Relaxed structures: Pm-3m VIr3(100) on P-43m Cu3VS4(100)

4 cells of VIr3(100) on 2 of Cu3VS4(100), with [001] along [011]; the film is strained by −0.6% and −0.6% in the plane and +0.5% along its normal. The learned potential PET-MAD placed the film on the substrate, for up to three pairs of terminations. DFT then relaxed up to 6 Å on each side of the interface, with the rest of the substrate held and the rest of the film rigid, and the same atoms of each slab alone.

The interface (30 Cu, 48 Ir, 40 S and 26 V atoms), relaxed in r2SCAN+rVV10:
144
Lattice="5.3421 5.3421 0 -5.3421 5.3421 0 0 0 53.76" pbc="T T F"
Cu 2.665 2.666 6.882
S 1.368 1.368 8.044
S -1.421 3.92 8.017
S 1.411 6.751 8.018
S -1.375 9.304 8.045
Cu -0.009 2.705 9.31
Cu -2.638 5.33 9.309
Cu 2.629 5.346 9.312
Cu 0.004 7.966 9.312
V 2.668 8.008 9.257
V -2.674 8.008 9.362
S 1.396 3.938 10.606
S -1.406 6.737 10.608
S 3.941 6.736 10.566
S 1.395 9.279 10.567
Cu -2.669 2.671 11.97
Cu 2.669 2.674 12.006
S 1.397 1.397 13.387
S -1.397 3.945 13.387
S 3.945 3.945 13.387
S 1.397 6.739 13.387
V -2.671 2.671 14.661
Cu 0 2.671 14.661
V 2.671 2.671 14.661
Cu -2.671 5.342 14.661
Cu 2.671 5.342 14.661
Cu 0 8.013 14.661
S -1.397 1.397 15.935
S -3.945 3.945 15.935
S 1.397 3.945 15.935
S -1.397 6.739 15.935
Cu -2.671 2.671 17.332
Cu 2.671 2.671 17.332
S 1.397 1.397 18.729
S -1.397 3.945 18.729
S 3.945 3.945 18.729
S 1.397 6.739 18.729
V -2.671 2.671 20.003
Cu 0 2.671 20.003
V 2.671 2.671 20.003
Cu -2.671 5.342 20.003
Cu 2.671 5.342 20.003
Cu 0 8.013 20.003
S -1.397 1.397 21.277
S -3.945 3.945 21.277
S 1.397 3.945 21.277
S -1.397 6.739 21.277
Cu -2.671 2.671 22.674
Cu 2.671 2.671 22.674
S 1.397 1.397 24.071
S -1.397 3.945 24.071
S 3.945 3.945 24.071
S 1.397 6.739 24.071
V -2.671 2.671 25.345
Cu 0 2.671 25.345
V 2.671 2.671 25.345
Cu -2.671 5.342 25.345
Cu 2.671 5.342 25.345
Cu 0 8.013 25.345
S -1.397 1.397 26.619
S -3.945 3.945 26.619
S 1.397 3.945 26.619
S -1.397 6.739 26.619
Cu -2.631 2.708 28.026
Cu 2.663 2.663 28.002
S -1.382 9.241 29.324
S -1.316 3.859 29.418
S -3.913 6.736 29.354
S 1.416 6.814 29.422
Cu -2.594 5.329 30.442
Cu 2.787 5.361 30.398
Cu -0.03 2.489 30.613
Cu -0.003 8.119 30.595
V 2.64 2.668 30.787
V -2.686 2.722 30.916
S -4.111 4.286 31.74
S 1.177 4.019 31.778
Cu 1.023 6.237 31.867
S 4.1 6.439 31.943
S -1.348 6.577 31.856
Ir -2.639 7.293 33.621
Ir 2.678 7.288 33.585
V 0.056 1.96 33.729
V -2.628 4.58 33.653
Ir 0.033 4.591 33.699
V 2.71 4.574 33.671
Ir 0.029 9.956 33.671
V 0.011 7.324 33.81
Ir -1.306 3.256 35.519
Ir 1.39 3.28 35.524
Ir -3.961 5.938 35.513
Ir -1.307 5.938 35.509
Ir 1.386 5.933 35.531
Ir 4.037 5.948 35.505
Ir -1.314 8.618 35.545
Ir 1.386 8.623 35.497
Ir 2.687 7.295 37.449
Ir 0.022 9.968 37.449
V 0.03 1.931 37.509
V -2.642 4.605 37.533
Ir 0.016 4.62 37.451
V 2.7 4.609 37.526
Ir -2.655 7.288 37.454
V 0.033 7.273 37.512
Ir -1.31 3.278 39.359
Ir 1.359 3.28 39.359
Ir -3.981 5.949 39.359
Ir 1.361 5.949 39.359
Ir -1.312 5.951 39.359
Ir 4.03 5.951 39.359
Ir -1.31 8.62 39.359
Ir 1.359 8.622 39.359
V 0.025 1.944 41.268
V -2.646 4.615 41.268
Ir 0.025 4.615 41.268
V 2.696 4.615 41.268
Ir -2.646 7.286 41.268
V 0.025 7.286 41.268
Ir 2.696 7.286 41.268
Ir 0.025 9.957 41.268
Ir -1.31 3.279 43.154
Ir 1.36 3.279 43.155
Ir -3.981 5.95 43.154
Ir -1.311 5.95 43.155
Ir 1.361 5.95 43.154
Ir 4.031 5.95 43.155
Ir -1.31 8.621 43.154
Ir 1.36 8.621 43.155
V 0.028 1.942 45.14
V -2.643 4.614 45.14
Ir 0.025 4.614 45.082
V 2.699 4.614 45.14
Ir -2.646 7.285 45.082
V 0.028 7.285 45.14
Ir 2.696 7.285 45.082
Ir 0.025 9.956 45.082
Ir -1.307 3.275 46.874
Ir 1.363 3.279 46.874
Ir -3.978 5.946 46.874
Ir 1.364 5.946 46.874
Ir -1.308 5.95 46.874
Ir 4.034 5.95 46.874
Ir -1.307 8.617 46.874
Ir 1.363 8.621 46.874

The strained slab of Pm-3m VIr3(100) alone (48 Ir and 16 V atoms), relaxed in r2SCAN+rVV10:
64
Lattice="5.3421 5.3421 0 -5.3421 5.3421 0 0 0 26.88" pbc="T T F"
V -0.006 1.894 6.895
V -2.678 4.565 6.895
Ir -0.006 4.565 6.883
V 2.665 4.565 6.895
Ir -2.678 7.236 6.883
V -0.006 7.237 6.895
Ir 2.665 7.236 6.883
Ir -0.006 9.907 6.883
Ir -1.342 3.23 8.718
Ir 1.329 3.23 8.719
Ir -4.013 5.901 8.718
Ir -1.342 5.901 8.719
Ir 1.329 5.901 8.718
Ir 4 5.901 8.719
Ir -1.342 8.572 8.718
Ir 1.329 8.572 8.719
V -0.006 1.894 10.667
V -2.677 4.565 10.667
Ir -0.007 4.565 10.656
V 2.665 4.565 10.667
Ir -2.678 7.237 10.656
V -0.006 7.236 10.667
Ir 2.664 7.237 10.656
Ir -0.007 9.908 10.656
Ir -1.341 3.229 12.548
Ir 1.328 3.23 12.548
Ir -4.012 5.9 12.548
Ir -1.343 5.901 12.548
Ir 1.33 5.9 12.548
Ir 3.999 5.901 12.548
Ir -1.341 8.571 12.548
Ir 1.328 8.572 12.548
V -0.006 1.894 14.457
V -2.677 4.565 14.457
Ir -0.006 4.566 14.457
V 2.665 4.565 14.457
Ir -2.677 7.237 14.457
V -0.006 7.236 14.457
Ir 2.665 7.237 14.457
Ir -0.006 9.908 14.457
Ir -1.341 3.23 16.343
Ir 1.329 3.23 16.344
Ir -4.012 5.901 16.343
Ir -1.342 5.901 16.344
Ir 1.33 5.901 16.343
Ir 4 5.901 16.344
Ir -1.341 8.572 16.343
Ir 1.329 8.572 16.344
V -0.003 1.893 18.329
V -2.674 4.564 18.329
Ir -0.006 4.564 18.271
V 2.668 4.564 18.329
Ir -2.677 7.236 18.271
V -0.003 7.235 18.329
Ir 2.665 7.236 18.271
Ir -0.006 9.907 18.271
Ir -1.338 3.226 20.063
Ir 1.332 3.23 20.063
Ir -4.009 5.897 20.063
Ir -1.339 5.901 20.063
Ir 1.333 5.897 20.063
Ir 4.003 5.901 20.063
Ir -1.338 8.568 20.063
Ir 1.332 8.572 20.063

The interface (30 Cu, 48 Ir, 40 S and 26 V atoms), relaxed in r2SCAN+rVV10:
144
Lattice="5.3421 5.3421 0 -5.3421 5.3421 0 0 0 56" pbc="T T F"
Cu 2.665 2.666 7.566
S 1.368 1.368 8.729
S -1.421 3.92 8.701
S 1.411 6.751 8.703
S -1.375 9.304 8.729
V 2.668 8.008 9.941
Cu -0.009 2.705 9.994
Cu -2.638 5.33 9.993
Cu 2.629 5.346 9.996
V -2.674 8.008 10.046
Cu 0.004 7.966 9.996
S 1.396 3.938 11.29
S -1.406 6.737 11.292
S 3.941 6.736 11.25
S 1.395 9.279 11.251
Cu -2.669 2.671 12.654
Cu 2.669 2.674 12.69
S 1.397 1.397 14.071
S -1.397 3.945 14.071
S 3.945 3.945 14.071
S 1.397 6.739 14.071
V -2.671 2.671 15.345
Cu 0 2.671 15.345
V 2.671 2.671 15.345
Cu -2.671 5.342 15.345
Cu 2.671 5.342 15.345
Cu 0 8.013 15.345
S -1.397 1.397 16.619
S -3.945 3.945 16.619
S 1.397 3.945 16.619
S -1.397 6.739 16.619
Cu -2.671 2.671 18.016
Cu 2.671 2.671 18.016
S 1.397 1.397 19.413
S -1.397 3.945 19.413
S 3.945 3.945 19.413
S 1.397 6.739 19.413
V -2.671 2.671 20.687
Cu 0 2.671 20.687
V 2.671 2.671 20.687
Cu -2.671 5.342 20.687
Cu 2.671 5.342 20.687
Cu 0 8.013 20.687
S -1.397 1.397 21.961
S -3.945 3.945 21.961
S 1.397 3.945 21.961
S -1.397 6.739 21.961
Cu -2.671 2.671 23.358
Cu 2.671 2.671 23.358
S 1.397 1.397 24.755
S -1.397 3.945 24.755
S 3.945 3.945 24.755
S 1.397 6.739 24.755
V -2.671 2.671 26.029
Cu 0 2.671 26.029
V 2.671 2.671 26.029
Cu -2.671 5.342 26.029
Cu 2.671 5.342 26.029
Cu 0 8.013 26.029
S -1.397 1.397 27.303
S -3.945 3.945 27.303
S 1.397 3.945 27.303
S -1.397 6.739 27.303
Cu -2.668 2.674 28.647
Cu 2.674 2.674 28.738
S -1.364 3.977 30.018
S 1.372 6.714 30.02
S 1.426 1.425 30.175
S 3.925 3.924 30.172
V -2.667 2.675 31.216
Cu 0.02 2.756 31.366
Cu 2.597 5.33 31.365
Cu -2.585 5.362 31.366
Cu -0.011 7.939 31.366
V 2.676 2.675 31.537
S -1.338 1.348 32.537
S -3.993 4.003 32.538
S 1.358 3.994 32.762
S -1.347 6.7 32.762
Cu -2.662 2.679 33.621
Ir -1.305 1.321 35.184
Ir -4.019 4.035 35.185
Ir -1.308 4.032 35.246
Ir 1.343 4.015 35.154
Ir -4.003 6.678 35.218
Ir -1.325 6.683 35.154
Ir 1.327 6.666 35.246
Ir -1.321 9.361 35.218
V 0.019 2.673 36.888
V 2.685 5.339 36.888
V -2.667 5.359 36.888
V -0.001 8.025 36.888
Ir -2.662 2.678 37.04
Ir -5.333 5.349 37.044
Ir 0.009 5.349 37.048
Ir -2.662 8.02 37.025
Ir -1.328 1.344 38.963
Ir -3.996 4.012 38.963
Ir -1.327 4.013 38.958
Ir 1.343 4.015 38.952
Ir -3.998 6.684 38.95
Ir -1.325 6.683 38.952
Ir 1.346 6.685 38.958
Ir -1.326 9.356 38.95
Ir -2.661 2.679 40.828
V 0.009 2.678 40.828
Ir -5.332 5.349 40.828
V -2.662 5.349 40.828
Ir 0.01 5.349 40.828
V 2.68 5.349 40.828
Ir -2.661 8.021 40.828
V 0.009 8.02 40.828
Ir -1.327 1.343 42.737
Ir -3.998 4.014 42.737
Ir -1.326 4.012 42.736
Ir 1.344 4.014 42.737
Ir -3.997 6.684 42.736
Ir -1.327 6.685 42.737
Ir 1.345 6.684 42.736
Ir -1.326 9.355 42.736
V 0.012 2.676 44.576
V -2.659 5.347 44.576
V 2.683 5.347 44.576
V 0.012 8.018 44.576
Ir -2.662 2.676 44.657
Ir -5.333 5.348 44.657
Ir 0.009 5.348 44.657
Ir -2.662 8.018 44.657
Ir -1.327 1.34 46.583
Ir -3.998 4.011 46.583
Ir -1.326 4.011 46.584
Ir 1.344 4.011 46.583
Ir -3.997 6.682 46.584
Ir -1.327 6.682 46.583
Ir 1.345 6.682 46.584
Ir -1.326 9.353 46.584
V 0.012 2.676 48.364
V -2.659 5.347 48.364
V 2.683 5.347 48.364
V 0.012 8.018 48.364
Ir -2.659 2.676 48.468
Ir -5.331 5.347 48.468
Ir 0.012 5.347 48.468
Ir -2.659 8.018 48.468

The strained slab of Pm-3m VIr3(100) alone (48 Ir and 16 V atoms), relaxed in r2SCAN+rVV10:
64
Lattice="5.3421 5.3421 0 -5.3421 5.3421 0 0 0 26.88" pbc="T T F"
Ir -1.328 1.342 6.82
Ir -3.999 4.013 6.82
Ir -1.328 4.013 6.82
Ir 1.343 4.013 6.82
Ir -3.999 6.684 6.82
Ir -1.328 6.684 6.82
Ir 1.343 6.684 6.82
Ir -1.328 9.355 6.82
V 0.008 2.678 8.489
V -2.663 5.349 8.489
V 2.679 5.349 8.489
V 0.008 8.02 8.489
Ir 0.008 0.007 8.632
Ir -2.663 2.678 8.632
Ir 2.679 2.678 8.632
Ir 0.008 5.349 8.632
Ir -1.328 1.342 10.552
Ir -3.999 4.013 10.552
Ir -1.328 4.013 10.552
Ir 1.343 4.013 10.552
Ir -3.999 6.684 10.552
Ir -1.328 6.684 10.552
Ir 1.344 6.684 10.552
Ir -1.328 9.355 10.552
Ir 0.008 0.007 12.422
Ir -2.663 2.678 12.422
V 0.008 2.678 12.421
Ir 2.679 2.678 12.422
V -2.663 5.349 12.421
Ir 0.008 5.349 12.422
V 2.679 5.349 12.421
V 0.008 8.02 12.421
Ir -1.329 1.342 14.331
Ir -4 4.013 14.331
Ir -1.327 4.012 14.33
Ir 1.342 4.013 14.331
Ir -3.998 6.683 14.33
Ir -1.329 6.685 14.331
Ir 1.344 6.683 14.33
Ir -1.327 9.354 14.33
V 0.01 2.676 16.169
V -2.661 5.347 16.169
V 2.681 5.347 16.169
V 0.01 8.018 16.169
Ir -2.664 2.676 16.25
Ir -5.335 5.347 16.25
Ir 0.007 5.347 16.25
Ir -2.664 8.018 16.25
Ir -1.328 1.339 18.177
Ir -3.999 4.01 18.177
Ir -1.327 4.011 18.178
Ir 1.343 4.01 18.177
Ir -3.998 6.682 18.178
Ir -1.328 6.681 18.177
Ir 1.344 6.682 18.178
Ir -1.327 9.353 18.178
V 0.01 2.676 19.958
V -2.661 5.347 19.958
V 2.681 5.347 19.958
V 0.01 8.018 19.958
Ir -2.661 2.676 20.062
Ir -5.332 5.347 20.062
Ir 0.01 5.347 20.062
Ir -2.661 8.018 20.062
